Relaxed point defects in Ag4Zn3Al2 (P-1)

Each is one defect in a periodic cell, named by the atoms that it adds and removes. Nearby atoms may have rearranged, and its site needn't be the most stable one. Unless it was free, the lattice is the bulk crystal's, which may come from another functional.

One interstitial Cl atom (Ag32Al16ClZn24), relaxed in r2SCAN with the lattice free:
73
Lattice="8.1697 0.0583 -6.8449 -1.7833 8.6093 -6.73 16.3549 17.3712 -13.6213" pbc="T T T"
Zn 20.596 21.666 -22.677
Ag 17.822 23.3 -22.75
Al 22.899 20.213 -22.596
Al 18.205 20.787 -22.573
Zn 19.539 17.456 -20.442
Ag 22.096 18.843 -20.35
Ag 19.509 20.195 -20.404
Zn 16.998 21.644 -20.383
Ag 14.605 23.142 -20.362
Zn 14.584 17.27 -20.302
Ag 17.024 18.786 -20.14
Al 16.284 14.566 -18.188
Ag 18.652 16.131 -18.188
Zn 21.158 17.419 -18.194
Ag 13.786 15.996 -18.103
Zn 16.189 17.373 -18.051
Al 13.847 18.831 -18.113
Al 18.783 18.87 -18.13
Zn 13.741 21.73 -18.143
Ag 16.184 20.391 -17.994
Ag 14.738 14.402 -15.956
Zn 12.177 13.123 -15.908
Zn 17.22 13.144 -15.878
Ag 9.637 14.16 -15.905
Al 17.136 15.964 -15.852
Ag 12.295 18.669 -15.889
Ag 17.212 18.73 -15.869
Al 9.632 11.472 -15.773
Al 14.4 11.698 -15.822
Al 12.389 15.852 -15.838
Zn 10.021 16.753 -15.786
Zn 14.758 17.355 -15.811
Ag 11.406 11.727 -13.717
Ag 13.917 10.081 -13.629
Ag 16.29 11.7 -13.621
Zn 13.864 13.152 -13.621
Ag 11.38 14.545 -13.628
Ag 8.788 15.883 -13.615
Ag 13.84 15.962 -13.613
Zn 6.411 8.697 -13.523
Ag 6.399 11.513 -13.511
Zn 8.881 12.975 -13.527
Ag 6.42 14.339 -13.525
Ag 8.997 10.129 -13.441
Al 11.034 10.089 -11.767
Ag 13.155 11.725 -11.356
Zn 10.556 13.116 -11.365
Al 13.04 14.498 -11.418
Ag 5.522 7.29 -11.306
Ag 10.567 7.304 -11.338
Zn 8.038 8.631 -11.317
Zn 13.15 8.637 -11.347
Al 5.679 10.114 -11.26
Zn 5.491 13.012 -11.309
Ag 8.003 11.776 -11.186
Cl 10.599 10.256 -9.496
Ag 6.576 5.634 -9.145
Al 3.944 7.085 -9.079
Al 8.929 7.209 -9.059
Ag 3.98 9.966 -9.09
Zn 9.006 4.321 -9.043
Zn 6.237 8.368 -9.03
Zn 1.524 8.672 -9.021
Ag 8.141 9.943 -8.968
Zn 3.199 8.433 -6.924
Zn 5.701 4.314 -6.777
Ag 3.196 5.652 -6.83
Ag 5.632 7.132 -6.773
Ag 0.662 7.222 -6.748
Zn 2.3 4.318 -4.567
Al 4.856 5.798 -4.574
Ag 4.799 3.026 -4.462
Al -0.066 5.763 -4.548
